Relaxed point defects in GdBBeO4 (P1)

Each is one defect in a periodic cell, named by the atoms that it adds and removes. Nearby atoms may have rearranged, and its site needn't be the most stable one. Unless it was free, the lattice is the bulk crystal's, which may come from another functional.

One interstitial H atom (B8Be8Gd8HO32, net moment 1 μB), relaxed in r2SCAN with the lattice free:
57
Lattice="7.3417 0.0271 4.5947 -7.8274 0.0091 4.4893 -0.2522 -7.8378 4.5105" pbc="T T T"
Gd 0.205 -0.013 0.855
O -0.153 -0.867 3.022
B 1.297 -1.264 3.233
Be -1.738 -1.237 3.33
Gd -0.474 -3.853 3.692
O 1.406 -2.512 4.009
O -5.728 -0.153 3.978
O 1.854 -0.148 4.016
O 1.112 -5.436 4.224
O -1.939 -6.564 4.941
O -1.611 -1.663 4.925
O 6.039 -1.715 4.975
O -2.363 -3.949 5.07
O -3.909 -2.163 5.072
O 3.695 -2.134 5.136
Be -5.483 -2.549 5.437
Gd -0.038 0.002 5.389
Be 2.109 -2.531 5.503
B -2.567 -2.578 5.577
B 5.034 -2.577 5.629
B 1.23 -5.171 5.691
Be -1.792 -5.244 5.863
O -5.406 -4.083 5.911
O 2.164 -4.071 5.978
O -0.175 -4.833 6.089
H -0.079 -2.857 6.122
O 1.659 -6.418 6.372
O -5.909 -1.371 6.421
O 1.705 -1.337 6.49
O -2.499 -2.535 7.045
O 5.108 -2.535 7.1
O -2.394 -5.373 7.314
O 5.226 -5.382 7.381
O -2.908 -7.788 7.566
O 4.669 -7.791 7.631
O -0.392 -0.807 7.565
B 1.052 -1.234 7.783
Be -5.799 -6.481 7.93
Be -1.97 -1.224 7.878
Be 1.789 -6.473 7.979
Gd -4.333 -3.866 8.013
Gd 3.259 -3.858 8.063
B 4.713 -6.451 8.208
B -2.874 -6.448 8.151
Gd -0.732 -3.847 8.246
O -4.294 -6.088 8.491
O 3.29 -6.071 8.537
O 1.141 -2.489 8.551
O 0.853 -5.432 8.77
O -2.157 -6.524 9.471
O -2.64 -3.945 9.618
Gd -4.282 -7.781 10.102
Gd 3.28 -7.752 10.163
B 0.966 -5.125 10.233
Be -2.02 -5.209 10.411
O -0.416 -4.681 10.608
O 1.368 -6.383 10.925
